Relaxed point defects in AgZn2AlSe4 (I-4)

Each is one defect in a periodic cell, named by the atoms that it adds and removes. Nearby atoms may have rearranged, and its site needn't be the most stable one. Unless it was free, the lattice is the bulk crystal's, which may come from another functional.

One Se vacancy (Ag8Al8Se31Zn16), relaxed in r2SCAN:
63
Lattice="-11.4617 0 0 0 -11.4617 0 17.1925 17.1925 11.522" pbc="T T T"
Zn -2.776 -2.804 0.008
Ag -5.788 -5.815 0.065
Zn -8.799 -8.974 0.152
Ag 0.903 0.634 0.748
Se -1.373 -1.312 1.407
Se -7.415 -7.352 1.473
Se -1.592 -7.141 1.457
Se 1.513 -4.262 1.499
Se -4.198 -4.217 1.472
Se -7.278 -1.52 1.457
Se -4.201 1.472 1.502
Al 2.718 0.065 2.562
Al 2.818 -5.774 2.828
Zn -0.028 -2.832 2.849
Al -2.862 -0.029 2.813
Al -2.912 -5.685 2.87
Zn -5.768 -2.874 2.855
Zn -5.783 2.845 2.856
Zn -0.379 3.139 3.139
Se 4.241 1.268 4.098
Se 4.312 -4.456 4.197
Se -1.384 -4.399 4.232
Se -4.349 -1.336 4.203
Se 1.412 -1.298 4.153
Se -4.363 4.385 4.207
Se -1.402 1.28 4.252
Se 1.373 4.359 4.269
Ag 2.839 -2.869 5.691
Ag 8.569 -2.872 5.748
Zn 5.658 -0.017 5.705
Ag 2.915 2.791 5.75
Zn 5.718 5.713 5.749
Zn 0.058 -0.051 5.758
Ag 8.555 2.842 5.761
Zn 0.007 5.747 5.81
Se 7.027 1.346 7.278
Se 1.345 1.36 7.283
Se 4.4 4.313 7.269
Se 10.12 4.309 7.277
Se 1.387 7.109 7.32
Se 7.055 7.092 7.263
Se 4.39 10.016 7.281
Se 10.148 10.034 7.265
Al 11.467 2.837 8.644
Zn 8.586 11.392 8.648
Al 5.749 2.872 8.667
Zn 2.964 5.731 8.722
Zn 8.558 5.668 8.665
Al 5.73 8.545 8.673
Al 11.454 8.559 8.664
Zn 2.873 11.424 8.652
Se 12.963 4.176 9.993
Se 9.961 7.212 10.002
Se 7.249 9.8 10.044
Se 12.943 9.886 10.028
Se 9.982 12.95 9.994
Se 4.264 12.979 10.004
Se 7.107 4.271 10.101
Se 4.462 7.14 10.184
Ag 5.803 11.433 11.443
Zn 14.362 8.507 11.473
Zn 8.568 14.315 11.454
Ag 11.471 17.163 11.506
